Relaxed structures from a DFT study of one Pd atom on free-standing monolayer 1H-MoS2 with a vacancy of one Mo and three of its S neighbours (cut from the upper face)

They can include metastable forms and reference structures, such as a clean host or a free molecule. Learned potentials proposed many of the starting structures, and made any amorphous part.

A slab (Mo26PdS51), relaxed in r2SCAN+rVV10:
78
Lattice="14.2758 8.2421 0 -14.2758 8.2421 0 0 0 17" pbc="T T F"
S -3.238 1.873 6.841
S -1.634 4.597 6.875
S 1.594 4.581 6.905
S 7.897 4.585 6.939
S -0.02 7.348 6.942
S 9.471 7.361 6.867
S -3.178 12.811 6.894
S -1.529 15.58 6.937
S 0.029 1.735 6.988
S -7.983 4.612 7.025
S -4.808 4.598 6.967
S 4.726 4.57 6.961
S -9.616 7.318 7.033
S -6.392 7.335 6.992
S -3.207 7.345 6.954
S 3.154 7.346 6.964
S 6.31 7.348 6.953
S -11.14 9.975 6.979
S -7.971 10.071 6.979
S -4.786 10.081 6.962
S -1.594 10.104 6.957
S 1.571 10.109 6.977
S 4.73 10.112 6.992
S 7.891 10.111 6.966
S 0.063 12.899 6.975
S 3.137 12.914 7.031
Mo -1.624 2.738 8.343
Mo 11.09 8.275 8.334
Pd 0.18 16.315 8.297
Mo 1.546 2.777 8.435
Mo -1.637 13.766 8.418
Mo 4.716 2.747 8.529
Mo -4.763 2.75 8.498
Mo -3.187 5.496 8.495
Mo -0.024 5.475 8.462
Mo 3.141 5.498 8.51
Mo 6.32 5.51 8.502
Mo 9.519 5.527 8.454
Mo -4.782 8.255 8.526
Mo -1.61 8.256 8.501
Mo 1.562 8.256 8.515
Mo 4.737 8.258 8.526
Mo 7.923 8.257 8.492
Mo -6.369 11.006 8.514
Mo -3.189 11.017 8.503
Mo -0.02 11.027 8.523
Mo -9.56 5.522 8.602
Mo -6.368 5.508 8.555
Mo -11.144 8.213 8.639
Mo -7.969 8.257 8.555
Mo 3.141 11.017 8.553
Mo 6.324 11.006 8.553
Mo 1.596 13.789 8.63
S -1.577 4.489 9.99
S 1.514 4.551 10.037
S 7.938 4.621 10.038
S -0.032 7.303 10.041
S 9.602 7.361 9.984
S 11.225 9.999 9.982
S -3.18 12.908 10.025
S 3.051 1.878 10.081
S -7.94 4.586 10.128
S -4.746 4.569 10.071
S 4.732 4.593 10.067
S -6.357 7.349 10.101
S -3.18 7.323 10.063
S 3.142 7.329 10.072
S 6.347 7.337 10.063
S -12.809 7.397 10.082
S -7.96 10.109 10.085
S -4.773 10.104 10.069
S -1.611 10.093 10.063
S 1.543 10.086 10.083
S 4.735 10.077 10.099
S 7.946 10.069 10.07
S -0.097 12.904 10.069
S -9.538 7.375 10.159
S 3.122 12.818 10.157

A slab (Mo26PdS51), relaxed in r2SCAN+rVV10:
78
Lattice="14.2758 8.2421 0 -14.2758 8.2421 0 0 0 17" pbc="T T F"
Pd -1.506 0.869 6.356
S -3.315 1.914 7.274
S -1.61 4.626 7.365
S 1.66 4.581 7.45
S 9.464 7.324 7.365
S -3.138 12.756 7.449
S -7.983 4.609 7.544
S -4.817 4.604 7.493
S 4.779 4.587 7.505
S -9.571 7.336 7.539
S -6.37 7.326 7.518
S -3.193 7.335 7.483
S 0.01 7.326 7.477
S 3.189 7.341 7.501
S 6.327 7.34 7.483
S -11.054 10.051 7.488
S -7.917 10.074 7.51
S -4.763 10.052 7.5
S -1.583 10.052 7.505
S 1.593 10.062 7.51
S 4.746 10.096 7.518
S 7.88 10.111 7.493
S -6.34 12.813 7.477
S 0.044 12.789 7.488
S 3.137 12.862 7.539
S 0.142 1.585 7.925
S -1.301 15.568 7.924
Mo -1.61 2.766 8.787
Mo 11.076 8.253 8.787
Mo -4.778 2.758 9.027
Mo 1.694 2.821 9.02
Mo -3.181 5.492 9.014
Mo 0.014 5.457 8.988
Mo 6.365 5.513 9.041
Mo -1.592 8.216 9.042
Mo 7.929 8.251 9.014
Mo -1.597 13.607 9.02
Mo -4.719 13.744 8.988
Mo -9.571 5.526 9.1
Mo -6.369 5.505 9.08
Mo 3.191 5.518 9.06
Mo -4.767 8.23 9.065
Mo 1.592 8.227 9.055
Mo -11.112 8.3 9.095
Mo -7.938 8.252 9.075
Mo 4.764 8.255 9.065
Mo -9.488 11.002 9.066
Mo -6.329 10.991 9.055
Mo -3.183 10.961 9.06
Mo 0.004 10.958 9.067
Mo 3.16 10.991 9.075
Mo 6.323 11.005 9.08
Mo 1.532 13.715 9.095
S -13.085 7.554 9.98
S -3.014 1.74 10.411
S -1.565 4.452 10.48
S 9.638 7.371 10.48
S 3.155 1.877 10.637
S -7.961 4.596 10.643
S -4.743 4.568 10.596
S 1.573 4.59 10.597
S 4.789 4.602 10.611
S 7.979 4.615 10.576
S -6.354 7.331 10.637
S -3.167 7.289 10.602
S -0.007 7.266 10.576
S 3.182 7.333 10.622
S 6.38 7.34 10.602
S -9.571 7.391 10.644
S -1.591 10.036 10.611
S 1.581 10.044 10.623
S -7.908 10.093 10.623
S -4.76 10.061 10.622
S 4.75 10.079 10.637
S 7.948 10.066 10.596
S -3.189 12.827 10.596
S -0.048 12.813 10.637
S 3.089 12.836 10.644

A slab (Mo26PdS51), relaxed in r2SCAN+rVV10:
78
Lattice="14.2758 8.2421 0 -14.2758 8.2421 0 0 0 17" pbc="T T F"
S 11.057 10.097 6.842
S 0.041 1.766 6.934
S -1.617 4.588 6.869
S 1.614 4.576 6.895
S -0.001 7.339 6.94
S 9.498 7.346 6.875
S -6.352 12.814 6.942
S -3.148 12.799 6.906
S -4.79 4.582 6.966
S 4.75 4.558 6.957
S -9.593 7.299 7.03
S -6.37 7.319 6.992
S -3.186 7.332 6.954
S 3.174 7.334 6.962
S 6.333 7.334 6.954
S -11.118 9.969 6.975
S -7.947 10.056 6.977
S -4.763 10.067 6.965
S -1.573 10.092 6.962
S 1.59 10.097 6.979
S 4.75 10.097 6.992
S 7.911 10.094 6.967
S 6.312 12.837 7.024
S 0.087 12.888 6.978
S 3.152 12.897 7.032
S -1.464 15.579 6.994
Mo -1.599 2.729 8.335
Pd -14.012 8.163 8.295
Mo 11.113 8.266 8.344
Mo 1.557 2.764 8.418
Mo -1.61 13.741 8.436
Mo -4.742 2.736 8.498
Mo -3.167 5.481 8.493
Mo -0.005 5.464 8.455
Mo 3.162 5.483 8.504
Mo 6.342 5.495 8.502
Mo 9.543 5.512 8.462
Mo -4.761 8.24 8.527
Mo -1.589 8.242 8.503
Mo 1.581 8.242 8.515
Mo 4.757 8.243 8.526
Mo 7.944 8.241 8.496
Mo -9.539 10.975 8.523
Mo -6.348 10.99 8.515
Mo -3.17 11.001 8.511
Mo 0.001 11.013 8.53
Mo -6.348 5.492 8.553
Mo -11.122 8.195 8.628
Mo -7.949 8.242 8.553
Mo 3.162 11.002 8.555
Mo 6.343 10.99 8.554
Mo 4.734 13.748 8.6
Mo 1.611 13.773 8.638
S -3.025 1.751 9.982
S -1.552 4.476 9.985
S 1.53 4.529 10.026
S 7.956 4.604 10.041
S -0.011 7.287 10.039
S 9.62 7.35 9.99
S -3.164 12.883 10.038
S 3.074 1.86 10.069
S -4.726 4.555 10.07
S 4.751 4.577 10.063
S -6.338 7.332 10.099
S -3.159 7.306 10.063
S 3.161 7.311 10.069
S 6.365 7.321 10.063
S -7.942 10.092 10.083
S -4.755 10.086 10.072
S -1.59 10.076 10.068
S 1.563 10.069 10.085
S 4.755 10.061 10.101
S 7.967 10.054 10.071
S 6.355 12.813 10.127
S -0.08 12.889 10.082
S 1.487 15.623 10.081
S -9.518 7.358 10.156
S 3.142 12.802 10.158

A slab (Mo26PdS51), relaxed in r2SCAN+rVV10:
78
Lattice="14.2758 8.2421 0 -14.2758 8.2421 0 0 0 17" pbc="T T F"
S 0.008 1.846 6.943
S -3.219 1.858 6.861
S 3.224 1.86 6.879
S -1.614 4.646 6.91
S 1.625 4.638 6.916
S -9.46 7.33 6.93
S 9.445 7.317 6.91
S -3.204 12.758 6.917
S 0.001 12.762 6.879
S 3.198 12.77 6.93
S -1.594 15.554 6.944
S -7.915 4.57 7.01
S -4.769 4.585 7.004
S 4.773 4.582 7.01
S -6.33 7.325 7.028
S -3.179 7.342 7.024
S 3.182 7.341 7.027
S 6.328 7.324 7.024
S 0.004 7.351 7.006
S -7.919 10.077 7.014
S -4.766 10.058 7.027
S -1.582 10.06 7.01
S 1.589 10.062 7.014
S 4.767 10.062 7.028
S 7.92 10.08 7.005
S -6.364 12.805 7.006
S -12.76 7.367 7.06
Mo -1.582 2.772 8.346
Mo 11.084 8.227 8.347
Mo 1.595 2.768 8.358
Mo -11.082 8.242 8.377
Mo -1.6 13.718 8.359
Mo 1.598 13.718 8.377
Pd -0.162 0.095 8.465
Mo -4.734 2.733 8.526
Mo 4.742 2.737 8.541
Mo -9.538 5.507 8.522
Mo -3.167 5.487 8.55
Mo 0.004 5.474 8.51
Mo 0.001 11.01 8.541
Mo -4.739 13.744 8.51
Mo -6.342 5.492 8.576
Mo 3.172 5.489 8.556
Mo 6.347 5.492 8.576
Mo -7.937 8.239 8.563
Mo -4.757 8.24 8.593
Mo -1.583 8.242 8.576
Mo 1.588 8.243 8.578
Mo 4.761 8.242 8.593
Mo 7.941 8.241 8.55
Mo -6.344 10.987 8.579
Mo -3.167 10.993 8.556
Mo 3.172 10.996 8.563
Mo 6.349 10.988 8.576
S -3 1.732 9.99
S 3.016 1.745 10.013
S -1.54 4.473 10.032
S 1.546 4.478 10.04
S 9.632 7.34 10.033
S -3.105 12.906 10.041
S -0.002 13 10.013
S -4.733 4.545 10.112
S -7.96 4.596 10.11
S 4.742 4.554 10.118
S -9.619 7.34 10.053
S -6.362 7.323 10.139
S -3.159 7.303 10.134
S 0.002 7.286 10.109
S 3.165 7.307 10.138
S 6.371 7.327 10.135
S -7.962 10.07 10.12
S -4.745 10.09 10.138
S -1.573 10.1 10.118
S 1.574 10.102 10.12
S 4.753 10.09 10.139
S 7.973 10.069 10.112
S -6.309 12.84 10.109
S 3.109 12.903 10.053

A slab (Mo26PdS51), relaxed in r2SCAN+rVV10:
78
Lattice="14.2758 8.2421 0 -14.2758 8.2421 0 0 0 17" pbc="T T F"
S -3.225 1.861 6.86
S -1.622 4.615 6.912
S 9.468 7.338 6.912
S -7.976 4.605 7.035
S -4.799 4.59 7.002
S 1.647 4.614 6.961
S 4.771 4.603 7.016
S 7.925 4.578 6.998
S -9.565 7.347 7.019
S -6.37 7.325 7.023
S -3.199 7.331 7.003
S -0.002 7.331 6.998
S 6.327 7.347 7.003
S 3.18 7.353 7.016
S -11.068 10.086 6.97
S -7.929 10.08 7.021
S -4.778 10.054 7.016
S -1.601 10.05 7.016
S 1.581 10.069 7.021
S 4.746 10.096 7.023
S 7.901 10.103 7.002
S -3.173 12.75 6.961
S 0.006 12.783 6.97
S 3.13 12.853 7.019
Pd -13.351 7.712 7.223
S 0.093 1.71 7.267
S -1.431 15.549 7.269
Mo -1.611 2.762 8.36
Mo 11.078 8.255 8.36
Mo -4.749 2.741 8.528
Mo 1.658 2.83 8.499
Mo -3.185 5.489 8.54
Mo 0.001 5.468 8.516
Mo 9.541 5.507 8.516
Mo 7.929 8.255 8.539
Mo -1.622 13.632 8.499
Mo 4.768 2.775 8.571
Mo -9.58 5.531 8.579
Mo -6.368 5.499 8.579
Mo 3.183 5.528 8.574
Mo 6.354 5.519 8.56
Mo -7.948 8.248 8.58
Mo -4.777 8.231 8.578
Mo -1.603 8.221 8.561
Mo 1.582 8.238 8.571
Mo -11.089 8.342 8.568
Mo 4.758 8.263 8.578
Mo -6.344 10.994 8.571
Mo -3.196 10.964 8.573
Mo -0.02 10.967 8.571
Mo 3.159 11.001 8.579
Mo 6.329 11.007 8.579
Mo 1.506 13.675 8.567
S -13.089 7.558 9.498
S -3.017 1.741 9.997
S -1.569 4.48 10.027
S 9.612 7.36 10.026
S 3.126 1.895 10.134
S -7.972 4.602 10.13
S -4.752 4.556 10.104
S 1.561 4.586 10.104
S 4.776 4.608 10.126
S 7.961 4.612 10.098
S -6.365 7.323 10.14
S -3.18 7.295 10.12
S -0.014 7.283 10.098
S 3.173 7.344 10.137
S 6.367 7.348 10.12
S -9.577 7.378 10.139
S -1.603 10.044 10.126
S -7.931 10.09 10.128
S -4.774 10.064 10.137
S 1.572 10.066 10.128
S 4.751 10.092 10.14
S 7.954 10.079 10.104
S -3.191 12.839 10.104
S -0.078 12.829 10.134
S 3.097 12.847 10.138
